Relaxed structures: Pm-3m HoRh(110) on Fm-3m PbSe(100)

6 cells of HoRh(110) on 5 of PbSe(100), with [001] along [01-3]; the film is strained by +1.8% and −4.0% in the plane and +1.2% along its normal. The learned potential PET-MAD placed the film on the substrate, for up to three pairs of terminations. DFT then relaxed up to 6 Å on each side of the interface, with the rest of the substrate held and the rest of the film rigid, and the same atoms of each slab alone.

The strained slab of Pm-3m HoRh(110) alone (30 Ho and 30 Rh atoms), relaxed in r2SCAN+rVV10:
60
Lattice="4.3452 8.6904 0 -8.6904 4.3452 0 0 0 23.04" pbc="T T F"
Ho -1.981 3.044 6.69
Ho -6.327 5.216 6.69
Ho -0.533 5.941 6.69
Ho -4.878 8.113 6.69
Ho 0.915 8.838 6.69
Ho -3.43 11.01 6.69
Rh -0.532 0.508 6.91
Rh -4.878 2.681 6.91
Rh 0.916 3.405 6.91
Rh -3.429 5.578 6.91
Rh 2.365 6.302 6.91
Rh -1.981 8.475 6.91
Rh -2.706 1.595 9.064
Ho 0.191 1.957 9.127
Rh -7.051 3.768 9.064
Ho -4.154 4.13 9.127
Rh -1.257 4.492 9.064
Ho 1.639 4.854 9.127
Rh -5.603 6.664 9.064
Ho -2.706 7.027 9.127
Rh 0.191 7.389 9.064
Ho 3.088 7.751 9.127
Rh -4.154 9.561 9.064
Ho -1.257 9.923 9.127
Rh -0.533 0.509 11.518
Rh -4.878 2.681 11.518
Ho -1.982 3.043 11.518
Rh 0.915 3.406 11.518
Ho -6.327 5.216 11.518
Rh -3.43 5.578 11.518
Ho -0.533 5.94 11.518
Rh 2.364 6.302 11.518
Ho -4.878 8.113 11.518
Rh -1.982 8.475 11.518
Ho 0.915 8.837 11.518
Ho -3.43 11.01 11.518
Rh -2.705 1.595 14.04
Ho 0.191 1.958 13.954
Rh -7.05 3.767 14.04
Ho -4.154 4.13 13.954
Rh -1.257 4.491 14.04
Ho 1.639 4.855 13.954
Rh -5.602 6.664 14.04
Ho -2.706 7.027 13.954
Rh 0.192 7.388 14.04
Ho 3.088 7.752 13.954
Rh -4.154 9.561 14.04
Ho -1.257 9.924 13.954
Rh -0.533 0.509 16.216
Rh -4.878 2.681 16.216
Rh 0.915 3.406 16.216
Rh -3.43 5.578 16.216
Rh 2.364 6.302 16.216
Rh -1.982 8.475 16.216
Ho -1.984 3.046 16.45
Ho -6.329 5.218 16.45
Ho -0.535 5.943 16.45
Ho -4.881 8.115 16.45
Ho 0.913 8.839 16.45
Ho -3.432 11.012 16.45
